Relaxed structures: I4122 CdAs2(100) on R-3c AlF3(0001)

1 cell of CdAs2(100) on 2 of AlF3(0001), with [001] along [11-20]; the film is strained by +3.9% and +2.0% in the plane and −3.7% along its normal. The learned potential PET-MAD placed the film on the substrate, for up to three pairs of terminations. DFT then relaxed up to 6 Å on each side of the interface, with the rest of the substrate held and the rest of the film rigid, and the same atoms of each slab alone.

The interface (18 Al, 24 As, 12 Cd and 54 F atoms), relaxed in r2SCAN+rVV10:
108
Lattice="-2.3976 4.1527 0 -7.1927 -4.1527 0 0 0 57.6" pbc="T T F"
F -2.371 1.571 6.936
Al -2.343 1.439 8.562
F -6.399 -2.195 9.214
F -3.754 -1.421 9.284
F -1.697 0.048 9.322
F -3.857 1.643 9.33
F -8.692 -1.428 9.363
Al -2.476 -1.363 10.36
Al -7.207 -1.459 10.464
F -5.763 -1.04 11.397
F -8.123 -0.228 11.394
F -5.307 1.412 11.434
F -3.36 3.021 11.409
F -7.749 -2.789 11.471
F -3.304 -0.188 11.475
Al -4.786 0.036 12.466
Al -2.408 4.12 12.475
F -6.241 -3.057 13.503
F -4.329 -1.379 13.5
F -1.441 0.239 13.538
F -6.237 0.275 13.518
F -3.849 1.143 13.535
F -1.882 2.746 13.493
Al -4.795 -2.768 14.562
Al -2.398 1.384 14.562
F -5.752 -1.657 15.602
F -7.677 0 15.602
F -2.882 0 15.602
F -5.752 1.657 15.602
F -0.957 1.657 15.602
F -3.354 2.496 15.602
Al -7.193 -1.384 16.642
Al -2.398 -1.384 16.642
F -6.708 -2.768 17.682
F -8.634 -1.112 17.682
F -3.839 -1.112 17.682
F -6.236 -0.272 17.682
F -1.441 -0.272 17.682
F -4.311 1.384 17.682
Al -4.795 0 18.722
Al 0 0 18.722
F -5.28 -1.384 19.762
F -8.149 0.272 19.762
F -3.354 0.272 19.762
F -5.752 1.112 19.762
F -0.956 1.112 19.762
F -2.882 2.768 19.762
Al -4.795 -2.768 20.802
Al -2.398 1.384 20.802
F -3.807 -1.65 21.809
F -1.854 -0.024 21.784
F -6.234 -2.459 21.876
F -6.751 0.007 21.866
F -3.831 1.607 21.855
F -1.467 2.49 21.869
Al -4.745 2.77 22.844
Al -7.241 -1.376 22.937
F -3.305 -0.214 23.782
F -5.377 1.411 23.9
F -3.362 3.076 23.933
F -7.7 -2.756 23.992
F -5.795 -1.031 23.957
F -8.184 -0.277 24.007
Al -4.673 0.043 24.804
Al -0.031 0.032 25.104
F -3.85 1.285 25.735
F -4.481 -1.092 26.04
F -1.6 0.189 26.08
F -2.023 2.771 26.131
F -6.328 -3.081 26.164
Al -2.568 1.331 27.059
Cd -4.874 -2.519 27.874
F -1.543 1.63 28.338
As -4.769 0.96 28.43
As -5.569 -0.896 29.821
As -4.193 2.797 29.845
As -3.7 -1.198 31.375
Cd -2.771 1.427 31.617
Cd -7.039 0.448 31.787
As -7.329 -3.254 32.118
As -6.644 -1.46 33.647
As -3.209 3.256 33.642
As -8.526 -1.177 35.179
Cd -5.207 -2.759 35.554
Cd -2.243 0.402 35.558
As -4.926 0.899 35.972
As -5.607 -0.896 37.494
As -4.246 2.693 37.498
As -3.731 -1.177 39.03
Cd -7.038 0.402 39.409
Cd -2.809 1.394 39.406
As -7.323 -3.253 39.824
As -6.644 -1.46 41.35
As -3.209 3.256 41.346
As -8.526 -1.177 42.882
Cd -5.207 -2.759 43.258
Cd -2.243 0.402 43.261
As -4.926 0.899 43.676
As -5.607 -0.896 45.197
As -4.246 2.693 45.201
As -3.728 -1.178 46.722
Cd -2.699 1.363 46.964
Cd -6.981 0.4 47.217
As -7.276 -3.143 47.57
As -3.144 3.239 48.967
As -6.573 -1.388 49.154
As -8.482 -0.888 50.59
Cd -1.779 0.753 50.631

The strained slab of I4122 CdAs2(100) alone (24 As and 12 Cd atoms), relaxed in r2SCAN+rVV10:
36
Lattice="-2.3976 4.1527 0 -7.1927 -4.1527 0 0 0 35.84" pbc="T T F"
Cd -4.636 -2.486 6.727
As -4.649 0.777 6.751
As -4.18 2.717 8.185
As -5.653 -0.804 8.369
As -3.659 -1.21 9.799
Cd -2.814 1.437 10.081
Cd -7.05 0.521 10.396
As -7.368 -3.264 10.618
As -6.688 -1.471 12.149
As -3.254 3.244 12.145
As -8.57 -1.189 13.681
Cd -5.252 -2.771 14.057
Cd -2.288 0.39 14.06
As -4.97 0.887 14.475
As -5.651 -0.908 15.997
As -4.291 2.681 16.001
As -3.775 -1.189 17.533
Cd -7.083 0.39 17.912
Cd -2.854 1.382 17.909
As -7.368 -3.265 18.326
As -3.254 3.244 19.848
As -6.688 -1.471 19.852
As -8.57 -1.189 21.385
Cd -5.252 -2.771 21.76
Cd -2.288 0.39 21.764
As -4.97 0.887 22.178
As -5.651 -0.908 23.7
As -4.291 2.681 23.704
As -3.772 -1.19 25.224
Cd -2.744 1.351 25.467
Cd -7.026 0.388 25.719
As -7.321 -3.155 26.073
As -3.188 3.227 27.47
As -6.617 -1.4 27.657
As -8.527 -0.9 29.093
Cd -1.823 0.741 29.133

The interface (18 Al, 24 As, 12 Cd and 54 F atoms), relaxed in r2SCAN+rVV10:
108
Lattice="-2.3976 4.1527 0 -7.1927 -4.1527 0 0 0 56" pbc="T T F"
F -7.158 1.402 6.688
F -2.073 2.295 6.897
F -3.46 0.077 7.285
Al -2.571 1.254 8.073
Al -4.777 -2.737 8.298
F -6.3 -2.504 9.101
F -6.731 -0.064 9.089
F -3.857 -1.637 9.247
F -1.841 0.026 9.214
F -3.912 1.683 9.184
F -1.513 2.45 9.273
Al -7.271 -1.414 10.226
Al -2.357 -1.341 10.252
F -5.776 -1.108 11.238
F -7.67 -2.777 11.305
F -3.347 -0.256 11.291
F -8.133 -0.234 11.273
F -5.297 1.395 11.268
F -3.332 3.034 11.305
Al -9.582 -0.001 12.339
Al -4.805 0.003 12.315
F -6.236 -3.041 13.37
F -4.311 -1.384 13.37
F -6.236 0.273 13.37
F -1.441 0.272 13.37
F -3.839 1.112 13.37
F -1.913 2.768 13.37
Al -4.795 -2.768 14.409
Al -2.398 1.384 14.409
F -5.752 -1.657 15.45
F -7.677 0 15.45
F -2.882 0 15.45
F -5.752 1.657 15.45
F -0.957 1.657 15.45
F -3.354 2.496 15.45
Al -7.193 -1.384 16.489
Al -2.398 -1.384 16.489
F -6.708 -2.768 17.529
F -8.634 -1.112 17.529
F -3.839 -1.112 17.529
F -6.236 -0.272 17.529
F -1.441 -0.272 17.529
F -4.311 1.384 17.529
Al -4.795 0 18.569
Al 0 0 18.569
F -5.28 -1.384 19.609
F -8.149 0.272 19.609
F -3.354 0.272 19.609
F -5.752 1.112 19.609
F -0.956 1.112 19.609
F -2.882 2.768 19.609
Al -4.806 -2.755 20.651
Al -2.387 1.369 20.657
F -6.238 -2.452 21.715
F -3.834 -1.65 21.673
F -6.745 0.029 21.709
F -1.873 -0.03 21.687
F -3.846 1.608 21.664
F -1.449 2.495 21.716
Al -4.786 2.707 22.72
Al -7.207 -1.332 22.761
F -3.309 -0.27 23.699
F -5.293 1.335 23.749
F -3.287 2.907 23.731
F -7.65 -2.717 23.811
F -5.825 -1.017 23.83
F -8.209 -0.271 23.872
Al -4.653 -0.043 24.817
Al -0.16 -0.005 24.777
F -1.675 0.198 25.568
F -4.486 -1.335 25.867
F -4.267 1.198 25.952
As -8.792 0.025 27.07
Cd -2.462 1.681 27.144
As -6.724 -0.353 28.292
As -0.998 0.245 28.731
As -7.384 -1.988 30.029
Cd -4.676 -2.619 30.186
Cd -2.818 2.503 30.63
As -3.902 -0.037 30.805
As -2.014 -0.344 32.339
As -5.803 0.273 32.335
As -5.108 2.038 33.871
Cd -2.421 1.55 34.247
Cd -5.395 -1.616 34.25
As -8.702 -0.035 34.665
As -6.809 -0.344 36.191
As -1.008 0.273 36.187
As -7.506 -2.115 37.723
Cd -4.819 -2.603 38.099
Cd -2.997 2.537 38.102
As -3.907 -0.035 38.516
As -2.014 -0.344 40.042
As -5.803 0.273 40.038
As -5.108 2.038 41.574
Cd -5.395 -1.616 41.953
Cd -2.421 1.55 41.95
As -8.702 -0.035 42.368
As -6.809 -0.344 43.894
As -1.008 0.273 43.89
As -7.505 -2.112 45.414
Cd -4.79 -2.491 45.657
Cd -2.97 2.587 45.909
As -3.788 -0.05 46.263
As -5.785 0.338 47.66
As -1.917 -0.318 47.847
Cd -4.858 -1.39 49.323
As -4.836 1.931 49.283
